Relaxed crystal structures

SrCa2Pd (Cmcm), relaxed in r2SCAN:
{"group": "Cmcm", "cell": {"a": 4.195, "b": 13.282, "c": 9.77}, "sites": [["Sr", "4c", 0, 0.424, 0.25], ["Ca", "8f", 0, 0.1525, 0.0691], ["Pd", "4c", 0, 0.7478, 0.25]]}

SrCa2Pd (Cmcm), relaxed in BEEF-vdW:
{"group": "Cmcm", "cell": {"a": 4.276, "b": 13.221, "c": 9.829}, "sites": [["Sr", "4c", 0, 0.4276, 0.25], ["Ca", "8f", 0, 0.1508, 0.0665], ["Pd", "4c", 0, 0.747, 0.25]]}

CaY2Pd (Cmcm), relaxed in r2SCAN:
{"group": "Cmcm", "cell": {"a": 3.908, "b": 12.592, "c": 9.478}, "sites": [["Ca", "4c", 0, 0.428, 0.25], ["Y", "8f", 0, 0.1443, 0.0618], ["Pd", "4c", 0, 0.7377, 0.25]]}

CaNd2Pd2 (C2/m), relaxed in r2SCAN:
{"group": "C2/m", "cell": {"a": 14.376, "b": 3.823, "c": 10.344, "beta": 105.04}, "sites": [["Nd", "4i", 0.1293, 0, 0.9891], ["Ca", "4i", 0.4034, 0, 0.3323], ["Nd", "4i", 0.1492, 0, 0.352], ["Pd", "4i", 0.5342, 0, 0.1478], ["Pd", "4i", 0.7442, 0, 0.2058]]}

CaY2Pd2 (C2/m), relaxed in r2SCAN:
{"group": "C2/m", "cell": {"a": 14.169, "b": 3.712, "c": 10.115, "beta": 105.42}, "sites": [["Y", "4i", 0.1301, 0, 0.9922], ["Ca", "4i", 0.4063, 0, 0.3352], ["Y", "4i", 0.153, 0, 0.3537], ["Pd", "4i", 0.5343, 0, 0.1477], ["Pd", "4i", 0.7454, 0, 0.2051]]}

Ca3PdSi (C2/m), relaxed in r2SCAN:
{"group": "C2/m", "cell": {"a": 13.917, "b": 4.33, "c": 9.7, "beta": 112.09}, "sites": [["Ca", "4i", 0.1322, 0, 1.0002], ["Ca", "4i", 0.3899, 0, 0.3086], ["Ca", "4i", 0.1378, 0, 0.376], ["Si", "4i", 0.5372, 0, 0.1342], ["Pd", "4i", 0.7313, 0, 0.2446]]}

CaNd2Pd2 (C2/m), relaxed in r2SCAN:
{"group": "C2/m", "cell": {"a": 14.142, "b": 3.987, "c": 10, "beta": 108.61}, "sites": [["Ca", "4i", 0.1327, 0, 1.0021], ["Nd", "4i", 0.4016, 0, 0.326], ["Nd", "4i", 0.1402, 0, 0.3732], ["Pd", "4i", 0.5318, 0, 0.1484], ["Pd", "4i", 0.7456, 0, 0.246]]}

CaPr2Pd2 (C2/m), relaxed in r2SCAN:
{"group": "C2/m", "cell": {"a": 14.197, "b": 4.011, "c": 10.077, "beta": 108.55}, "sites": [["Ca", "4i", 0.1326, 0, 0.002], ["Pr", "4i", 0.4013, 0, 0.3245], ["Pr", "4i", 0.1405, 0, 0.3722], ["Pd", "4i", 0.5319, 0, 0.1464], ["Pd", "4i", 0.7446, 0, 0.2414]]}

CaSm2Pd2 (C2/m), relaxed in r2SCAN:
{"group": "C2/m", "cell": {"a": 14.28, "b": 3.768, "c": 10.248, "beta": 104.86}, "sites": [["Sm", "4i", 0.1294, 0, 0.9897], ["Ca", "4i", 0.4039, 0, 0.3336], ["Sm", "4i", 0.1498, 0, 0.3506], ["Pd", "4i", 0.5339, 0, 0.1476], ["Pd", "4i", 0.744, 0, 0.2041]]}

CaNd2Pd2 (P4/mbm), relaxed in r2SCAN:
{"group": "P4/mbm", "cell": {"a": 7.977, "c": 4.08}, "sites": [["Ca", "2a", 0, 0, 0], ["Nd", "4h", 0.1632, 0.6632, 0.5], ["Pd", "4g", 0.3702, 0.8702, 0]]}

CaNd2Pd2 (R-3), relaxed in r2SCAN:
{"group": "R-3", "cell": {"a": 9.019, "c": 16.771}, "sites": [["Ca", "3a", 0, 0, 0], ["Ca", "6c", 0, 0, 0.2031], ["Nd", "18f", 0.0913, 0.4097, 0.0736], ["Pd", "18f", 0.9449, 0.683, 0.0995]]}
